Relaxed structures from a DFT study of the reaction O-Hf(NEtMe)3* + HCOOH → O-Hf(NEtMe)2(O2CH)* + HNEtMe (co-reactant's ligand exchange; following O-H* + Hf(NEtMe)4 → O-Hf(NEtMe)3* + HNEtMe; the grafted Hf is bonded to one O and one OH of the surface) on α-cristobalite SiO2(101) with 4.9 single silanols per nm²

They can include metastable forms and reference structures, such as a clean host or a free molecule. Learned potentials proposed many of the starting structures, and made any amorphous part.

A slab (C10H41HfN3O66Si32), relaxed in r2SCAN+rVV10 with the first 40 atoms held:
153
Lattice="12.8567 0 0 -2.0524 12.6918 0 0 0 27.5" pbc="T T F"
H 7.08 2.814 6
H 3.353 5.987 6
H -0.375 9.16 6
H 8.755 12.333 6
H 1.73 0.184 6.474
H 10.859 3.357 6.474
H 7.132 6.53 6.474
H 3.405 9.703 6.474
O 5.86 1.102 7.332
O 2.133 4.275 7.332
O 11.262 7.448 7.332
O 7.535 10.621 7.332
Si 6.589 2.542 7.355
Si 2.862 5.715 7.355
Si -0.866 8.888 7.355
Si 8.264 12.061 7.355
Si 2.254 0.295 7.843
O 9.267 0.518 7.773
Si 11.383 3.467 7.843
O 5.539 3.691 7.773
Si 7.656 6.64 7.843
O 1.812 6.864 7.773
Si 3.929 9.813 7.843
O 10.941 10.037 7.773
O 0 2.816 7.898
O 9.129 5.989 7.898
O 5.402 9.162 7.898
O 1.675 12.335 7.898
Si 5.232 0.017 8.345
O 2.383 1.84 8.29
Si 1.505 3.19 8.345
O 11.512 5.013 8.29
Si 10.634 6.363 8.345
O 7.785 8.186 8.29
Si 6.907 9.536 8.345
O 4.058 11.358 8.29
O 7.806 2.577 8.414
O 4.078 5.75 8.414
O 0.351 8.923 8.414
O 9.481 12.096 8.414
Si 9.107 1.721 8.846
Si 1.649 8.064 8.845
Si 10.785 11.236 8.846
O 10.408 2.675 8.865
Si 5.377 4.892 8.854
O 6.68 5.848 8.863
O 2.953 9.018 8.864
O -0.78 12.203 8.862
O 5.239 0.688 9.809
O 1.521 3.816 9.833
O 10.635 6.996 9.831
O 6.912 10.179 9.829
O 8.939 1.125 10.341
O 1.441 7.462 10.327
O 10.64 10.621 10.331
O 5.185 4.322 10.352
O 1.754 11.702 11.207
Si 4.569 0.433 11.253
O 0.063 2.223 11.33
Si 0.888 3.621 11.299
O 9.233 5.356 11.32
Si 10.006 6.777 11.3
O 5.516 8.512 11.289
Si 6.294 9.93 11.297
O 3.569 1.638 11.634
O -0.103 4.849 11.63
O 8.995 7.985 11.655
O 5.257 11.112 11.685
Si 1.988 7.69 11.832
Si -1.696 10.85 11.848
Si 9.43 1.352 11.863
Si 5.693 4.506 11.88
O 3.446 7.023 12.014
O 10.891 0.707 12.136
O 7.161 3.864 12.072
O -0.235 10.235 12.127
O 9.559 2.912 12.232
O 2.159 9.255 12.163
O -1.59 12.437 12.151
O 5.767 0.442 12.343
O 5.832 6.068 12.278
Si 12.446 1.077 12.357
O 2.046 3.613 12.421
Si 8.689 4.269 12.395
O 11.195 6.815 12.395
Si 4.97 7.425 12.364
O 7.477 9.973 12.397
Si 1.325 10.633 12.363
O 8.38 0.577 12.825
Si 3.368 2.75 12.809
O 4.652 3.739 12.845
Si -0.332 5.984 12.767
O 0.951 6.967 12.842
Si 8.815 9.136 12.787
O 10.081 10.139 12.813
Si 5.028 12.305 12.751
O 1.691 11.25 13.782
O -0.231 1.57 13.917
O 8.788 4.848 13.903
O 5.189 8 13.872
H 4.791 8.844 14.11
H 0.684 1.633 14.236
O 3.04 2.082 14.232
O -0.662 5.321 14.214
O 4.703 11.718 14.249
H 6.159 1.74 14.282
H 9.661 5.042 14.261
O 8.682 8.545 14.283
H 8.355 11.936 14.26
H 7.878 8.06 14.496
H -0.002 4.755 14.619
H 5.494 11.663 14.845
H 3.745 1.685 14.858
H 11.388 0.985 15.048
H -0.184 12.57 15.031
H -0.991 10.186 15.103
H 10.555 11.361 15.144
C 7.918 12.403 15.156
C 6.053 1.887 15.355
H 5.861 2.956 15.502
H 2.212 8.972 15.536
Hf 2.523 11.719 15.536
O 10.618 0.759 15.621
C -1.448 10.976 15.703
O 6.908 11.99 15.686
H 7.014 1.655 15.834
N 4.955 1.077 15.897
H 3.738 8.24 16.049
C -0.438 12.085 15.979
C 2.958 8.955 16.342
H 1.151 0.168 16.615
H 3.997 3.559 16.643
N 3.491 10.286 16.592
H 11.025 10.53 16.621
N 0.796 11.614 16.593
H 2.669 2.426 16.902
H 2.455 8.548 17.232
H 5.471 9.868 17.176
C 4.62 1.562 17.254
C 3.648 2.736 17.27
H 5.039 12.381 17.338
C 4.54 10.286 17.593
H 4.184 0.746 17.836
H 5.551 1.844 17.764
C 0.602 11.135 17.946
H -0.076 10.274 17.998
C 4.799 11.678 18.139
H 3.529 3.113 18.288
H 4.252 9.62 18.422
H 1.558 10.829 18.374
H 0.176 11.921 18.59
H 3.925 12.049 18.678
H 5.647 11.674 18.824

A slab (C10H41HfN3O66Si32), relaxed in r2SCAN+rVV10 with the first 40 atoms held:
153
Lattice="12.8567 0 0 -2.0524 12.6918 0 0 0 27.5" pbc="T T F"
H 7.08 2.814 6
H 3.353 5.987 6
H -0.375 9.16 6
H 8.755 12.333 6
H 1.73 0.184 6.474
H 10.859 3.357 6.474
H 7.132 6.53 6.474
H 3.405 9.703 6.474
O 5.86 1.102 7.332
O 2.133 4.275 7.332
O 11.262 7.448 7.332
O 7.535 10.621 7.332
Si 6.589 2.542 7.355
Si 2.862 5.715 7.355
Si -0.866 8.888 7.355
Si 8.264 12.061 7.355
Si 2.254 0.294 7.843
O 9.266 0.518 7.774
Si 11.383 3.467 7.843
O 5.539 3.691 7.774
Si 7.656 6.64 7.843
O 1.812 6.864 7.774
Si 3.929 9.813 7.843
O 10.942 10.037 7.774
O 0 2.816 7.898
O 9.129 5.989 7.898
O 5.402 9.162 7.898
O 1.675 12.335 7.898
Si 5.232 0.017 8.345
O 2.383 1.84 8.29
Si 1.505 3.19 8.345
O 11.512 5.013 8.29
Si 10.634 6.363 8.345
O 7.785 8.186 8.29
Si 6.907 9.536 8.345
O 4.058 11.358 8.29
O 7.806 2.577 8.414
O 4.078 5.75 8.414
O 0.351 8.923 8.414
O 9.48 12.096 8.414
Si 5.376 4.89 8.849
Si 10.782 11.241 8.847
Si 9.106 1.718 8.853
O 10.406 2.676 8.865
O 6.679 5.847 8.865
Si 1.652 8.062 8.851
O 2.95 9.024 8.862
O -0.775 12.198 8.862
O 5.229 0.693 9.81
O 1.528 3.844 9.818
O 10.636 6.984 9.836
O 6.918 10.178 9.831
O 8.932 1.124 10.349
O 5.178 4.289 10.334
O 1.492 7.442 10.334
O 10.599 10.676 10.344
O 0.049 2.205 11.225
O 5.478 8.504 11.237
O 1.728 11.724 11.204
Si 4.558 0.447 11.252
Si 0.855 3.612 11.26
O 9.189 5.374 11.327
Si 9.992 6.782 11.301
Si 6.273 9.912 11.283
O -0.15 4.826 11.607
O 9.011 8.019 11.634
O 3.564 1.648 11.655
O 5.244 11.102 11.67
Si 9.414 1.347 11.881
Si 5.675 4.503 11.858
Si 1.967 7.698 11.861
Si -1.752 10.909 11.865
O 7.132 3.854 12.095
O 2.086 9.277 12.143
O -0.297 10.262 12.099
O 10.885 0.741 12.153
O 9.524 2.915 12.233
O 5.827 6.073 12.195
O 3.434 7.089 12.165
O -1.614 12.481 12.224
O 5.759 0.451 12.34
Si 1.256 10.649 12.332
Si 12.433 1.146 12.362
O 2.005 3.616 12.393
Si 8.661 4.273 12.398
O 11.167 6.795 12.411
Si 4.994 7.44 12.365
O 7.419 9.92 12.42
Si 5.011 12.289 12.733
O 8.356 0.559 12.833
Si 3.335 2.786 12.796
O 4.616 3.777 12.837
Si -0.36 5.948 12.76
O 0.907 6.953 12.831
Si 8.797 9.147 12.784
O 10.029 10.189 12.823
O -0.189 1.829 13.828
O 5.281 8.071 13.842
O 1.574 11.27 13.77
O 8.776 4.842 13.911
H 0.726 1.822 14.149
H 6.029 1.722 14.213
O 2.992 2.16 14.241
H 9.652 5.1 14.219
O -0.639 5.231 14.197
H 6.189 7.997 14.163
O 8.564 8.495 14.247
O 4.585 11.681 14.213
H -0.365 4.311 14.279
H 3.073 8.754 14.498
H 5.051 10.901 14.538
H 9.387 8.31 14.735
H 3.669 1.741 14.848
H -0.348 12.549 14.857
C 5.999 1.832 15.293
O 11.154 8.471 15.306
H 1.506 8.883 15.31
H 2.412 7.382 15.38
C 2.513 8.468 15.387
H 5.827 2.896 15.492
H 10.857 10.821 15.463
Hf 2.344 11.717 15.521
H 10.145 12.431 15.57
H 6.987 1.572 15.695
N 4.943 1.008 15.884
C -0.59 12.406 15.914
C 10.889 11.764 16.009
C -1.124 8.197 16.336
H 1.425 0.718 16.366
H -0.084 9.85 16.532
N 0.507 11.638 16.533
C 3.237 8.941 16.632
H 4.238 8.486 16.652
N 3.363 10.39 16.667
H 4.18 3.464 16.915
H 11.595 7.245 16.867
O -0.262 8.959 16.972
H 10.595 11.579 17.044
H 2.812 2.371 17.111
C 4.737 1.397 17.288
C 3.816 2.597 17.47
H 2.714 8.588 17.535
H 5.269 10.414 17.588
H 5.715 1.608 17.744
C 4.262 10.837 17.714
H 4.363 11.927 17.709
H 4.324 0.554 17.854
C 0.39 11.625 17.989
H -0.509 11.104 18.334
H 1.248 11.111 18.428
H 0.345 12.644 18.401
H 3.752 2.875 18.524
H 3.908 10.54 18.712

A slab (C7H32HfN2O66Si32), relaxed in r2SCAN+rVV10 with the first 40 atoms held:
140
Lattice="12.8567 0 0 -2.0524 12.6918 0 0 0 27.5" pbc="T T F"
H 7.08 2.814 6
H 3.353 5.987 6
H -0.375 9.16 6
H 8.755 12.333 6
H 1.73 0.184 6.474
H 10.859 3.357 6.474
H 7.132 6.53 6.474
H 3.405 9.703 6.474
O 5.86 1.102 7.332
O 2.133 4.275 7.332
O 11.262 7.448 7.332
O 7.535 10.621 7.332
Si 6.589 2.542 7.355
Si 2.862 5.715 7.355
Si -0.866 8.888 7.355
Si 8.264 12.061 7.355
Si 2.254 0.295 7.843
O 9.267 0.518 7.773
Si 11.383 3.467 7.843
O 5.539 3.691 7.773
Si 7.656 6.64 7.843
O 1.812 6.864 7.773
Si 3.929 9.813 7.843
O 10.941 10.037 7.773
O 0 2.816 7.898
O 9.129 5.989 7.898
O 5.402 9.162 7.898
O 1.675 12.335 7.898
Si 5.232 0.017 8.345
O 2.383 1.84 8.29
Si 1.505 3.19 8.345
O 11.512 5.013 8.29
Si 10.634 6.363 8.345
O 7.785 8.186 8.29
Si 6.907 9.536 8.345
O 4.058 11.358 8.29
O 7.806 2.577 8.414
O 4.078 5.75 8.414
O 0.351 8.923 8.414
O 9.481 12.096 8.414
Si 5.38 4.894 8.85
Si 1.651 8.063 8.848
Si 9.105 1.717 8.857
O 10.407 2.674 8.865
O 6.681 5.85 8.862
O 2.951 9.022 8.863
Si 10.781 11.237 8.855
O -0.776 12.195 8.863
O 5.214 0.658 9.829
O 1.51 3.83 9.822
O 10.655 7.002 9.825
O 6.938 10.207 9.81
O 1.471 7.447 10.329
O 8.919 1.146 10.363
O 5.204 4.328 10.352
O 10.593 10.662 10.353
O 5.462 8.533 11.165
Si 6.255 9.942 11.24
Si 4.549 0.454 11.288
O 0.058 2.176 11.265
Si 0.835 3.599 11.263
O 9.22 5.332 11.254
Si 9.988 6.76 11.268
O 1.68 11.751 11.292
O -0.187 4.809 11.587
O 8.958 7.959 11.595
O 5.227 11.134 11.598
O 3.587 1.698 11.652
Si 9.386 1.344 11.904
Si 5.678 4.574 11.881
Si 1.943 7.704 11.856
Si 11.071 10.862 11.89
O 3.422 7.107 12.128
O -0.325 10.239 12.144
O 10.859 0.744 12.162
O 7.137 3.946 12.157
O 5.821 6.146 12.226
O 2.058 9.275 12.163
O 9.489 2.907 12.292
Si 4.967 7.51 12.328
O -1.675 12.43 12.265
O 5.748 0.448 12.38
Si 12.411 1.119 12.395
O 1.992 3.652 12.386
Si 8.687 4.302 12.394
O 11.145 6.8 12.399
O 7.407 9.951 12.374
Si 1.226 10.645 12.402
Si -0.385 5.937 12.736
Si 8.73 9.09 12.735
Si 4.994 12.263 12.729
O 8.333 0.542 12.85
Si 3.337 2.844 12.781
O 4.605 3.848 12.84
O 0.891 6.927 12.813
O 10 10.082 12.827
O 5.229 8.245 13.763
O -0.216 1.785 13.865
O 8.923 4.988 13.856
O 1.546 11.199 13.861
H 6.139 8.197 14.092
H 0.686 1.749 14.212
O 3.003 2.232 14.237
H 9.833 4.958 14.182
O -0.72 5.227 14.165
O 8.361 8.374 14.153
H 4.925 10.557 14.199
O 4.646 11.487 14.153
H 8.743 7.507 14.326
H -0.289 4.387 14.356
H 3.758 1.862 14.734
H 2.899 7.448 14.721
H -1.027 10.549 15.173
H 2.008 0.139 15.253
O 5.107 0.953 15.314
H 10.594 11.779 15.471
Hf 2.557 11.464 15.552
C 2.658 7.317 15.775
H 1.827 6.614 15.853
C -1.383 11.288 15.894
H 1.334 8.994 15.969
C -0.288 12.31 16.184
C 5.888 0.932 16.323
H 3.526 6.871 16.264
N 3.27 9.713 16.267
C 2.278 8.648 16.411
H 5.06 8.584 16.41
H 6.373 1.863 16.643
N 0.939 11.724 16.719
H -1.699 10.763 16.797
H 1.389 0.384 16.881
C 4.535 9.412 16.901
H 5.187 10.287 16.882
O 4.036 12.55 16.927
H 2.071 8.489 17.482
H 4.393 9.13 17.956
C 0.821 11.307 18.103
H 0.059 10.531 18.244
H 1.772 10.906 18.457
H 0.553 12.154 18.749

A slab (C7H32HfN2O66Si32), relaxed in r2SCAN+rVV10 with the first 40 atoms held:
140
Lattice="12.8567 0 0 -2.0524 12.6918 0 0 0 27.5" pbc="T T F"
H 7.08 2.814 6
H 3.353 5.987 6
H -0.375 9.16 6
H 8.755 12.333 6
H 1.73 0.184 6.474
H 10.859 3.357 6.474
H 7.132 6.53 6.474
H 3.405 9.703 6.474
O 5.86 1.102 7.332
O 2.133 4.275 7.332
O 11.262 7.448 7.332
O 7.535 10.621 7.332
Si 6.589 2.542 7.355
Si 2.862 5.715 7.355
Si -0.866 8.888 7.355
Si 8.264 12.061 7.355
Si 2.254 0.295 7.843
O 9.267 0.518 7.773
Si 11.383 3.467 7.843
O 5.539 3.691 7.773
Si 7.656 6.64 7.843
O 1.812 6.864 7.773
Si 3.929 9.813 7.843
O 10.941 10.037 7.773
O 0 2.816 7.898
O 9.129 5.989 7.898
O 5.402 9.162 7.898
O 1.675 12.335 7.898
Si 5.232 0.017 8.345
O 2.383 1.84 8.29
Si 1.505 3.19 8.345
O 11.512 5.013 8.29
Si 10.634 6.363 8.345
O 7.785 8.186 8.29
Si 6.907 9.536 8.345
O 4.058 11.358 8.29
O 7.806 2.577 8.414
O 4.078 5.75 8.414
O 0.351 8.923 8.414
O 9.481 12.096 8.414
Si 1.651 8.063 8.848
Si 9.106 1.718 8.856
O 10.407 2.675 8.865
Si 5.379 4.894 8.85
O 6.68 5.85 8.862
O 2.951 9.022 8.863
Si 10.781 11.237 8.856
O -0.776 12.196 8.862
O 5.21 0.657 9.829
O 1.509 3.84 9.817
O 10.653 7.004 9.824
O 6.931 10.201 9.814
O 1.469 7.445 10.327
O 8.925 1.147 10.362
O 5.203 4.324 10.351
O 10.604 10.663 10.356
O 5.446 8.544 11.187
Si 6.248 9.948 11.247
Si 4.548 0.461 11.29
O 0.063 2.179 11.253
Si 0.829 3.607 11.254
O 9.2 5.35 11.252
Si 9.98 6.77 11.265
O 1.685 11.755 11.308
O 3.58 1.703 11.647
O -0.205 4.807 11.575
O 8.958 7.978 11.59
O 5.229 11.151 11.601
Si 9.393 1.359 11.902
Si 5.672 4.573 11.882
Si 1.936 7.696 11.857
Si 11.074 10.87 11.897
O 3.411 7.099 12.137
O 10.864 0.762 12.172
O 7.13 3.946 12.163
O 5.813 6.146 12.219
O 2.047 9.269 12.165
O -0.323 10.252 12.171
O 9.494 2.925 12.277
Si 4.955 7.505 12.338
O -1.675 12.439 12.264
O 5.751 0.469 12.378
Si 12.418 1.131 12.394
O 1.988 3.671 12.373
Si 8.68 4.313 12.392
O 11.135 6.802 12.399
O 7.4 9.957 12.382
Si 1.232 10.647 12.418
Si -0.398 5.931 12.73
Si 8.727 9.101 12.736
Si 4.998 12.287 12.726
O 8.337 0.565 12.848
Si 3.324 2.85 12.773
O 4.597 3.847 12.842
O 0.882 6.913 12.806
O 9.995 10.096 12.829
O 5.208 8.219 13.784
O -0.192 1.806 13.858
O 8.919 4.993 13.856
O 1.578 11.189 13.877
H 6.119 8.177 14.11
H 0.719 1.785 14.185
O 2.963 2.235 14.222
H 9.831 4.965 14.178
O -0.733 5.211 14.154
O 8.363 8.379 14.152
H 4.968 10.605 14.226
O 4.66 11.523 14.158
H -0.326 4.355 14.326
H 8.753 7.515 14.326
H 3.704 1.83 14.716
H 1.341 8.658 14.813
H -1 10.542 15.163
H 2.07 0.108 15.348
O 5.018 0.927 15.306
H 10.642 11.775 15.528
Hf 2.597 11.41 15.57
H 3.469 7.664 15.761
C 1.421 8.317 15.847
H 1.056 7.289 15.874
C -1.341 11.25 15.921
C 5.785 0.969 16.324
C 2.857 8.374 16.337
H 5.418 8.892 16.309
N 3.463 9.698 16.252
C -0.229 12.24 16.255
H 0.761 8.932 16.459
H 6.206 1.933 16.639
H 5.311 10.619 16.713
C 4.807 9.657 16.808
H -1.661 10.685 16.798
N 0.989 11.611 16.761
O 3.992 12.609 16.943
H 1.462 0.287 16.987
H 2.894 8.032 17.384
H 4.787 9.403 17.878
C 0.874 11.151 18.13
H 0.078 10.405 18.255
H 1.811 10.693 18.452
H 0.652 11.984 18.811

A slab (C7H32HfN2O66Si32), relaxed in r2SCAN+rVV10 with the first 40 atoms held:
140
Lattice="12.8567 0 0 -2.0524 12.6918 0 0 0 27.5" pbc="T T F"
H 7.08 2.814 6
H 3.353 5.987 6
H -0.375 9.16 6
H 8.755 12.333 6
H 1.73 0.184 6.474
H 10.859 3.357 6.474
H 7.132 6.53 6.474
H 3.405 9.703 6.474
O 5.86 1.102 7.332
O 2.133 4.275 7.332
O 11.262 7.448 7.332
O 7.535 10.621 7.332
Si 6.589 2.542 7.355
Si 2.862 5.715 7.355
Si -0.866 8.888 7.355
Si 8.264 12.061 7.355
Si 2.254 0.295 7.843
O 9.267 0.518 7.773
Si 11.383 3.467 7.843
O 5.539 3.691 7.773
Si 7.656 6.64 7.843
O 1.812 6.864 7.773
Si 3.929 9.813 7.843
O 10.941 10.037 7.773
O 0 2.816 7.898
O 9.129 5.989 7.898
O 5.402 9.162 7.898
O 1.675 12.335 7.898
Si 5.232 0.017 8.345
O 2.383 1.84 8.29
Si 1.505 3.19 8.345
O 11.512 5.013 8.29
Si 10.634 6.363 8.345
O 7.785 8.186 8.29
Si 6.907 9.536 8.345
O 4.058 11.358 8.29
O 7.806 2.577 8.414
O 4.078 5.75 8.414
O 0.351 8.923 8.414
O 9.481 12.096 8.414
Si 1.651 8.064 8.849
Si 9.106 1.718 8.856
O 10.407 2.675 8.864
Si 5.379 4.894 8.851
O 6.68 5.85 8.862
O 2.951 9.022 8.863
Si 10.781 11.237 8.856
O -0.776 12.196 8.862
O 5.214 0.66 9.827
O 1.51 3.839 9.817
O 10.653 7.003 9.825
O 6.932 10.2 9.815
O 1.467 7.453 10.331
O 8.924 1.147 10.362
O 5.202 4.326 10.353
O 10.601 10.662 10.356
O 0.057 2.18 11.249
O 5.451 8.539 11.188
Si 6.25 9.946 11.247
Si 4.548 0.458 11.285
Si 0.828 3.605 11.254
O 9.196 5.35 11.253
Si 9.979 6.769 11.266
O 1.689 11.75 11.296
O 3.577 1.698 11.639
O -0.202 4.809 11.575
O 8.96 7.979 11.59
O 5.229 11.147 11.6
Si 9.39 1.359 11.901
Si 5.667 4.569 11.886
Si 1.934 7.701 11.861
Si 11.073 10.871 11.896
O 3.409 7.102 12.137
O 10.862 0.762 12.172
O 7.127 3.946 12.166
O 5.806 6.142 12.228
O 2.046 9.272 12.179
O -0.323 10.256 12.167
O 9.49 2.925 12.277
Si 4.953 7.505 12.341
O -1.677 12.441 12.261
O 5.75 0.466 12.373
Si 12.416 1.133 12.391
O 1.985 3.662 12.376
Si 8.677 4.313 12.393
O 11.135 6.8 12.399
O 7.402 9.958 12.382
Si 1.231 10.653 12.414
Si -0.397 5.93 12.731
Si 8.729 9.102 12.737
Si 4.997 12.285 12.723
O 8.335 0.563 12.847
Si 3.321 2.838 12.772
O 4.593 3.837 12.842
O 0.882 6.915 12.81
O 9.997 10.098 12.833
O 5.203 8.222 13.786
O -0.191 1.809 13.854
O 8.918 4.993 13.857
O 1.573 11.217 13.868
H 6.113 8.181 14.114
H 0.717 1.776 14.188
O 2.961 2.209 14.215
H 9.83 4.964 14.178
O -0.733 5.209 14.155
O 8.364 8.378 14.152
H 4.947 10.594 14.214
O 4.657 11.518 14.154
H -0.322 4.355 14.328
H 8.752 7.514 14.325
H 3.707 1.813 14.707
H 1.274 8.695 14.82
H -0.287 12.285 15.236
O 5.073 0.958 15.277
Hf 2.598 11.449 15.553
H 3.376 7.676 15.784
H 0.951 7.373 15.929
C 1.348 8.387 15.865
N 3.431 9.718 16.233
C 5.818 0.989 16.311
C 2.787 8.415 16.348
H 5.364 8.864 16.304
C -0.308 12.164 16.323
H 0.711 9.044 16.458
H -1.065 11.391 16.537
H 0.335 1.089 16.582
H 6.25 1.945 16.632
H 5.303 10.6 16.673
H 2.029 1.579 16.75
C 4.774 9.654 16.788
N 0.998 11.681 16.756
O 3.992 12.625 16.939
C 1.311 0.785 16.968
H 2.821 8.092 17.402
H 4.75 9.423 17.862
H 1.221 0.694 18.051
C 1.024 11.291 18.155
H 0.205 10.592 18.384
H 1.968 10.794 18.389
H 0.927 12.147 18.832

A slab (C7H32HfN2O66Si32), relaxed in r2SCAN+rVV10 with the first 40 atoms held:
140
Lattice="12.8567 0 0 -2.0524 12.6918 0 0 0 27.5" pbc="T T F"
H 7.08 2.814 6
H 3.353 5.987 6
H -0.375 9.16 6
H 8.755 12.333 6
H 1.73 0.184 6.474
H 10.859 3.357 6.474
H 7.132 6.53 6.474
H 3.405 9.703 6.474
O 5.86 1.102 7.332
O 2.133 4.275 7.332
O 11.262 7.448 7.332
O 7.535 10.621 7.332
Si 6.589 2.542 7.355
Si 2.862 5.715 7.355
Si -0.866 8.888 7.355
Si 8.264 12.061 7.355
Si 2.254 0.294 7.843
O 9.266 0.518 7.774
Si 11.383 3.467 7.843
O 5.539 3.691 7.774
Si 7.656 6.64 7.843
O 1.812 6.864 7.774
Si 3.929 9.813 7.843
O 10.942 10.037 7.774
O 0 2.816 7.898
O 9.129 5.989 7.898
O 5.402 9.162 7.898
O 1.675 12.335 7.898
Si 5.232 0.017 8.345
O 2.383 1.84 8.29
Si 1.505 3.19 8.345
O 11.512 5.013 8.29
Si 10.634 6.363 8.345
O 7.785 8.186 8.29
Si 6.907 9.536 8.345
O 4.058 11.358 8.29
O 7.806 2.577 8.414
O 4.078 5.75 8.414
O 0.351 8.923 8.414
O 9.48 12.096 8.414
Si 1.648 8.064 8.848
Si 9.108 1.72 8.85
O 10.407 2.677 8.865
Si 5.376 4.89 8.853
O 6.678 5.847 8.864
O 2.953 9.018 8.865
Si 10.783 11.238 8.851
O -0.776 12.198 8.863
O 5.253 0.697 9.807
O 1.535 3.848 9.813
O 10.641 6.996 9.83
O 6.898 10.158 9.842
O 5.182 4.29 10.34
O 1.427 7.474 10.333
O 10.619 10.657 10.349
O 8.95 1.133 10.352
Si 4.584 0.41 11.241
O 0.096 2.179 11.227
O 1.808 11.657 11.156
Si 0.879 3.597 11.259
O 9.209 5.365 11.302
Si 10.007 6.774 11.295
O 5.529 8.485 11.334
Si 6.307 9.899 11.321
O 3.558 1.583 11.645
O -0.14 4.797 11.608
O 9.01 7.994 11.65
O 5.275 11.09 11.722
Si 1.961 7.663 11.848
Si 9.463 1.367 11.871
Si 5.685 4.474 11.868
Si -1.709 10.879 11.866
O 3.425 7.007 12.011
O 10.924 0.745 12.145
O 7.156 3.842 12.075
O -0.239 10.256 12.097
O 9.565 2.93 12.236
O 5.819 6.035 12.247
O 2.123 9.227 12.22
O -1.587 12.449 12.219
O 5.781 0.429 12.339
Si 1.319 10.627 12.32
Si 12.478 1.124 12.368
O 2.045 3.607 12.373
Si 8.679 4.277 12.383
O 11.191 6.789 12.397
Si 4.951 7.387 12.387
O 7.499 9.965 12.409
Si 5.063 12.322 12.731
O 8.405 0.587 12.833
Si 3.343 2.73 12.783
O 4.648 3.69 12.833
Si -0.354 5.92 12.758
O 0.927 6.907 12.837
Si 8.838 9.132 12.796
O 10.108 10.129 12.847
O 1.665 11.34 13.717
O -0.128 1.783 13.837
O 8.784 4.877 13.886
O 5.144 7.917 13.9
H 0.794 1.773 14.141
O 2.95 2.089 14.208
H 9.667 5.079 14.218
O -0.681 5.208 14.184
H -0.326 4.325 14.329
H 4.425 8.411 14.338
O 8.707 8.5 14.28
O 4.715 11.793 14.273
H 6.046 1.689 14.369
H 7.982 7.886 14.427
H 3.589 1.592 14.798
H 0.302 8.865 14.933
H 5.468 11.699 14.866
H -0.47 11.23 15.072
H -1.434 8.95 15.264
C 5.851 1.831 15.43
O 3.466 9.438 15.379
Hf 2.555 11.581 15.444
H 5.549 2.877 15.551
C -0.445 9.168 15.672
N 4.809 0.917 15.91
H 6.792 1.696 15.98
C -0.314 10.653 15.986
C 4.149 9.717 16.401
H -0.304 8.552 16.562
N 0.987 11.024 16.567
H -1.104 10.96 16.686
H 3.757 3.342 16.778
H 4.812 8.961 16.844
H 2.445 2.169 16.868
O 4.083 10.873 16.912
C 4.396 1.316 17.27
C 3.394 2.465 17.316
H 3.951 0.458 17.779
H 5.294 1.585 17.843
C 1.033 10.757 17.995
H 0.817 9.704 18.216
H 3.209 2.759 18.351
H 2.019 10.98 18.406
H 0.294 11.366 18.534
